Relaxed surfaces of BaBeH4 (Pnma)

Miller indices refer to the conventional cell with roughly a = 8.7 Å, b = 4.9 Å, c = 6.9 Å. A slab's termination, or an adsorbate's site, needn't be the most stable one. Unless it was free, the lattice is the bulk crystal's, which may come from another functional.

A (001) slab (8 Ba, 8 Be and 32 H atoms), relaxed in r2SCAN:
48
Lattice="4.9771 0 0 0 8.7425 0 0 0 28.8656" pbc="T T F"
H 1.244 7.051 7.979
H 1.244 0.729 8.509
H 0.064 3.66 8.814
H 2.425 3.66 8.814
Ba 3.733 5.883 8.854
Be 1.244 8.12 8.965
Be 1.244 3.808 9.618
Ba 3.733 1.598 9.824
H 0.089 7.928 9.829
H 2.4 7.928 9.829
H 1.244 5.163 10.178
H 1.244 2.726 10.587
H 3.733 5.973 11.424
H 3.733 3.549 11.868
H 2.588 0.736 12.181
H 4.878 0.736 12.181
Ba 1.244 7.142 12.169
Be 3.733 4.898 12.386
Be 3.733 0.539 13.038
H 2.585 5.094 13.238
H 4.881 5.094 13.238
Ba 1.244 2.767 13.272
H 3.733 7.923 13.535
H 3.733 1.603 14.012
H 1.244 7.14 14.853
H 1.244 0.819 15.331
H 0.096 3.648 15.627
H 2.392 3.648 15.627
Ba 3.733 5.976 15.594
Be 1.244 8.204 15.827
Be 1.244 3.845 16.479
Ba 3.733 1.6 16.697
H 0.099 8.006 16.685
H 2.389 8.006 16.685
H 1.244 5.194 16.997
H 1.244 2.769 17.442
H 3.733 6.017 18.278
H 3.733 3.58 18.687
H 2.577 0.814 19.037
H 4.888 0.814 19.037
Ba 1.244 7.144 19.042
Be 3.733 4.935 19.247
Be 3.733 0.623 19.9
Ba 1.244 2.859 20.011
H 2.552 5.083 20.052
H 4.913 5.083 20.052
H 3.733 8.013 20.357
H 3.733 1.691 20.887

A (210) slab (16 Ba, 16 Be and 64 H atoms), relaxed in r2SCAN:
96
Lattice="6.89 0 0 0 13.2483 0 0 0 28.6358" pbc="T T F"
H 6.021 1.401 8.16
H 4.314 8.025 8.16
H 4.52 3.314 8.387
H 5.815 9.939 8.387
H 2.491 0.329 8.797
H 0.954 6.953 8.797
H 2.744 5.344 8.898
H 0.701 11.968 8.898
Be 5.429 2.377 9.008
Be 4.906 9.001 9.008
Ba 5.352 5.745 9.147
Ba 4.983 12.369 9.147
Be 1.83 6.17 9.636
Be 1.615 12.794 9.636
Ba 2.202 2.825 9.736
Ba 1.243 9.449 9.736
H 6.392 3.143 9.789
H 3.943 9.767 9.789
H 4.619 1.653 9.99
H 5.716 8.277 9.99
H 0.971 5.252 10.367
H 2.474 11.876 10.367
H 0.935 0.425 10.617
H 2.51 7.049 10.617
H 4.19 4.362 11.321
H 6.145 10.987 11.321
H 5.595 6.209 11.69
H 4.74 12.833 11.69
H 3.016 1.864 12.237
H 1.204 3.298 12.16
H 0.428 8.489 12.237
H 2.241 9.922 12.16
Ba 5.706 1.968 12.335
Be 4.747 5.231 12.336
Ba 4.628 8.593 12.335
Be 5.588 11.856 12.336
Ba 1.144 5.855 12.972
Ba 2.301 12.479 12.972
Be 2.067 2.572 13.061
Be 1.378 9.196 13.061
H 5.63 4.49 13.203
H 3.818 5.96 13.156
H 4.705 11.114 13.203
H 6.517 12.584 13.156
H 1.213 1.579 13.67
H 2.232 8.203 13.67
H 2.586 3.46 14.077
H 0.859 10.084 14.077
H 4.304 0.599 14.559
H 6.031 7.224 14.559
H 5.677 2.48 14.966
H 4.658 9.104 14.966
H 2.185 6.193 15.433
H 1.26 12.817 15.433
H 0.373 4.723 15.48
H 3.072 11.347 15.48
Be 4.823 1.487 15.574
Be 5.512 8.111 15.574
Ba 4.589 4.829 15.663
Ba 5.746 11.453 15.663
Ba 1.184 2.091 16.301
Be 1.302 5.452 16.3
Ba 2.261 8.715 16.301
Be 2.143 12.076 16.3
H 3.873 2.195 16.398
H 6.461 8.819 16.398
H 5.686 0.761 16.476
H 4.649 7.385 16.476
H 2.15 4.474 16.945
H 1.295 11.098 16.945
H 0.745 6.321 17.315
H 2.7 12.945 17.315
H 5.955 3.634 18.018
H 4.38 10.258 18.018
H 4.416 5.431 18.268
H 5.919 12.055 18.268
H 2.271 2.406 18.646
H 1.174 9.03 18.646
H 0.498 0.916 18.846
H 2.947 7.54 18.846
Ba 4.688 1.234 18.899
Ba 5.646 7.859 18.899
Be 5.275 4.514 19
Be 5.06 11.138 19
Ba 1.907 4.939 19.489
Ba 1.538 11.563 19.489
Be 1.461 1.683 19.628
Be 1.984 8.307 19.628
H 6.189 5.339 19.738
H 4.146 11.963 19.738
H 4.399 3.73 19.839
H 5.936 10.354 19.839
H 2.37 0.745 20.249
H 1.075 7.369 20.249
H 0.869 2.658 20.476
H 2.576 9.282 20.476

A (211) slab (16 Ba, 16 Be and 64 H atoms), relaxed in r2SCAN:
96
Lattice="8.4996 0 0 -2.6707 11.8972 0 0 0 27.9183" pbc="T T F"
H 4.183 11.34 7.875
H 2.386 6.836 8.142
H 0.497 0.285 8.575
H 5.795 6.019 8.693
Be 7.579 0.15 8.889
H 3.128 4.655 9.009
Ba 3.072 9.178 8.987
H 3.684 1.796 9.063
Be 2.379 5.89 9.225
H 1.267 11.264 9.331
H 7.139 1.488 9.354
Ba 1.226 2.745 9.453
H 1.05 5.374 9.517
H -1 7.517 9.576
Be 6.172 6.951 9.692
H 5.303 8.147 9.9
Ba -1.173 10.089 9.862
Be 3.741 0.668 9.966
H 4.876 11.093 10.028
Ba 5.303 3.707 10.054
H 2.802 6.671 10.434
H 2.398 0.601 10.555
H 1.075 9.027 10.845
H -0.568 3.951 10.998
H 6.151 6.213 10.958
H 4.619 1.022 11.07
H 3.215 9.544 11.539
H 2.825 3.319 11.558
Ba 0.219 6.459 11.721
H 0.268 1.997 11.946
Be 1.852 9.389 12.009
Be -0.561 3.161 12.207
H -1.876 11.031 12.157
H -1.465 8.743 12.279
Ba 6.737 0.063 12.391
H 6.576 2.716 12.38
H 4.549 4.627 12.448
Ba 4.446 7.31 12.598
Be 3.191 4.181 12.657
H 1.463 10.572 12.734
H 2.376 5.331 12.943
H 1.871 8.258 12.895
Be -1.859 9.895 13.058
Ba 2.495 0.899 13.161
H -0.179 3.971 13.34
H 5.276 9.743 13.491
H 6.625 6.265 13.744
H 3.223 3.379 13.861
H 5.032 1.26 14.057
H -1.04 10.271 14.174
H 0.309 6.793 14.428
H -0.065 0.669 14.579
Ba 5.761 3.741 14.757
Be -1.056 6.642 14.861
H 3.714 8.278 15.023
H 3.209 11.206 14.975
H 4.122 5.965 15.184
Be 5.065 0.459 15.262
Ba 1.139 9.226 15.32
H 3.707 0.012 15.47
H 1.68 1.924 15.538
Ba 1.518 4.576 15.528
H -1.45 7.794 15.639
Be 0.317 1.478 15.711
H -1.039 5.505 15.761
Be 3.733 7.148 15.91
H -0.512 2.642 15.972
Ba 5.366 10.078 16.197
H 5.431 1.321 16.361
H 2.37 6.992 16.379
H 3.637 3.618 16.848
H 0.324 0.688 16.92
H -0.566 10.324 16.961
H 4.51 7.51 17.073
H 5.858 4.039 17.363
H 2.783 9.865 17.484
Ba 2.953 0.933 17.864
H 0.709 5.444 17.891
Be 4.515 3.972 17.953
H 0.282 8.39 18.018
Ba 6.758 6.448 18.056
Be -0.586 9.585 18.227
H -1.915 9.019 18.343
H 4.535 11.162 18.401
Ba 7.03 1.895 18.465
H 1.117 3.151 18.565
H 4.318 5.273 18.588
Be 3.206 10.647 18.693
H 4.572 2.843 18.856
Ba 2.513 7.358 18.931
H 2.457 11.882 18.909
Be 0.677 4.49 19.029
H -0.21 10.517 19.225
H -0.741 4.355 19.343
H 3.199 9.701 19.777
H 1.402 5.197 20.043
